Relaxed crystal structures

Al3Si2As3 (Pmn21), relaxed in r2SCAN:
{"group": "Pmn2_1", "cell": {"a": 3.964, "b": 15.943, "c": 5.623}, "sites": [["Si", "2a", 0, 0.0574, 0], ["Si", "2a", 0, 0.9417, 0.738], ["Al", "2a", 0, 0.82, 0.0078], ["As", "2a", 0, 0.1836, 0.7687], ["Al", "2a", 0, 0.3099, 0.0221], ["As", "2a", 0, 0.6895, 0.775], ["Al", "2a", 0, 0.5629, 0.0211], ["As", "2a", 0, 0.4363, 0.7737]]}

GaAl2Si2As3 (Pmn21), relaxed in r2SCAN:
{"group": "Pmn2_1", "cell": {"a": 3.963, "b": 15.935, "c": 5.624}, "sites": [["Si", "2a", 0, 0.0573, 0], ["Si", "2a", 0, 0.9416, 0.738], ["Al", "2a", 0, 0.8198, 0.0079], ["As", "2a", 0, 0.1835, 0.7687], ["Al", "2a", 0, 0.3099, 0.0224], ["As", "2a", 0, 0.6894, 0.7746], ["Ga", "2a", 0, 0.5624, 0.0205], ["As", "2a", 0, 0.436, 0.7733]]}

MgSiAs2 (Pmc21), relaxed in r2SCAN:
{"group": "Pmc2_1", "cell": {"a": 3.903, "b": 7.256, "c": 6.623}, "sites": [["Si", "2a", 0, 0.152, 0], ["Mg", "2b", 0.5, 0.6731, 0.0032], ["As", "2a", 0, 0.1412, 0.3563], ["As", "2b", 0.5, 0.6777, 0.3974]]}

Mg3Si6As8 (R-3m), relaxed in LAK:
{"group": "R-3m", "cell": {"a": 7.808, "c": 23.538}, "sites": [["Mg", "3a", 0, 0, 0], ["Mg", "6c", 0, 0, 0.3776], ["Si", "18h", 0.5044, 0.4956, 0.4503], ["As", "6c", 0, 0, 0.2558], ["As", "18h", 0.8219, 0.1781, 0.4087]]}

MgSiAs2 (Pna21), relaxed in LAK:
{"group": "Pna2_1", "cell": {"a": 6.923, "b": 8.338, "c": 6.679}, "sites": [["Mg", "4a", 0.0903, 0.6219, 0.995], ["Si", "4a", 0.0703, 0.1262, -0.0039], ["As", "4a", 0.0579, 0.1105, 0.3542], ["As", "4a", 0.1009, 0.641, 0.3888]]}

CdSiAs2 (Pna21), relaxed in r2SCANh:
{"group": "Pna2_1", "cell": {"a": 6.895, "b": 8.284, "c": 6.68}, "sites": [["Cd", "4a", 0.0912, 0.6212, 0.995], ["Si", "4a", 0.0684, 0.1261, 0.9923], ["As", "4a", 0.0554, 0.1089, 0.3467], ["As", "4a", 0.1043, 0.6426, 0.3893]]}

MgCdSi2As4 (Pc), relaxed in r2SCANh:
{"group": "Pc", "cell": {"a": 6.64, "b": 8.277, "c": 6.871, "beta": 89.88}, "sites": [["Mg", "2a", 0.995, 0.3731, 0.0906], ["Cd", "2a", 0.5006, 0.1329, 0.9106], ["Si", "2a", 0.998, 0.8765, 0.0682], ["Si", "2a", 0.4983, 0.6244, 0.9308], ["As", "2a", 0.3545, 0.8607, 0.0549], ["As", "2a", 0.8539, 0.641, 0.943], ["As", "2a", 0.3877, 0.3961, 0.1056], ["As", "2a", 0.8975, 0.1101, 0.8979]]}

CdSiAs2 (Pca21), relaxed in r2SCAN:
{"group": "Pca2_1", "cell": {"a": 6.894, "b": 8.328, "c": 13.333}, "sites": [["Si", "4a", 0.8831, 0.8753, 0], ["Cd", "4a", 0.8927, 0.3745, 0.0008], ["Si", "4a", 0.2379, 0.3753, 0.2508], ["Cd", "4a", 0.2303, 0.8712, 0.2511], ["As", "4a", 0.8726, 0.857, 0.1786], ["As", "4a", 0.9125, 0.3956, 0.1982], ["As", "4a", 0.2536, 0.3566, 0.4272], ["As", "4a", 0.2883, 0.8938, 0.4474]]}
